Relaxed structures: InAs0.4375P0.5625/InAs on InAs0.4375P0.5625(001)

Each layer is strained to the substrate's lattice, and an alloy is one quasirandom cell.

A superlattice of the two layers (As33In48P15), relaxed in r2SCAN:
96
Lattice="8.4471 0 0 0 8.4471 0 0 0 36.5581" pbc="T T T"
In 4.263 8.434 0.748
In 8.408 0.001 0.768
In 0.004 4.223 0.81
In 4.221 4.238 0.791
P 6.328 4.232 2.247
P 6.327 8.438 2.249
P 2.12 4.233 2.269
As 2.119 8.439 2.265
In 6.299 2.114 3.686
In 6.333 6.333 3.718
In 2.153 2.152 3.754
In 2.113 6.296 3.786
P 4.251 2.118 5.212
As 8.426 2.117 5.226
P 4.247 6.329 5.206
P 8.422 6.329 5.205
In 4.274 4.227 6.668
In 8.396 4.275 6.721
In 4.268 8.444 6.659
In 8.401 8.394 6.712
As 2.128 4.241 8.19
P 6.318 4.24 8.195
As 2.128 8.43 8.189
P 6.318 8.431 8.194
In 6.331 2.117 9.627
In 2.113 2.111 9.716
In 6.288 6.33 9.676
In 2.162 6.336 9.765
As 4.251 2.121 11.227
As 8.418 2.122 11.224
P 4.253 6.326 11.222
As 8.421 6.327 11.22
In 4.237 4.273 12.745
In 4.276 8.398 12.709
In 8.436 4.227 12.794
In 8.392 8.445 12.758
P 2.129 4.243 14.216
P 6.319 4.241 14.239
As 2.127 8.431 14.218
P 6.317 8.429 14.245
In 6.279 2.114 15.667
In 2.169 2.155 15.692
In 2.113 6.295 15.749
In 6.332 6.332 15.725
P 4.231 2.12 17.195
As 8.441 2.119 17.166
P 4.229 6.327 17.194
P 8.441 6.326 17.19
In 4.222 8.444 18.643
In 4.232 4.226 18.659
In 8.438 4.258 18.687
In 0.002 8.411 18.67
As 2.119 4.229 20.218
As 6.327 4.23 20.235
As 2.119 8.44 20.215
As 6.328 8.441 20.214
In 2.112 2.111 21.767
In 6.335 2.107 21.772
In 2.12 6.335 21.78
In 6.327 6.34 21.785
As 0.001 2.11 23.327
As 4.222 2.11 23.329
As 0.001 6.337 23.33
As 4.222 6.337 23.345
In 0.001 0.001 24.888
In 4.223 0.004 24.894
In 0 4.223 24.886
In 4.223 4.219 24.892
As 2.11 0.001 26.447
As 6.337 0.001 26.447
As 2.11 4.223 26.447
As 6.337 4.223 26.447
In 2.111 2.111 28.004
In 6.336 2.111 28.005
In 2.112 6.336 28.004
In 6.336 6.336 28.004
As 0.001 2.11 29.559
As 4.223 2.11 29.561
As 0.001 6.337 29.561
As 4.223 6.337 29.561
In 4.225 0 31.123
In 8.446 0.002 31.12
In 0.004 4.222 31.112
In 4.22 4.224 31.115
As 2.11 0.003 32.678
As 6.337 0.003 32.681
As 2.11 4.22 32.675
As 6.337 4.22 32.659
In 2.112 2.112 34.24
In 6.335 2.124 34.232
In 2.102 6.335 34.228
In 6.346 6.324 34.219
As 4.228 2.124 35.79
As 8.443 2.124 35.79
As 4.228 6.323 35.761
As 8.443 6.323 35.791
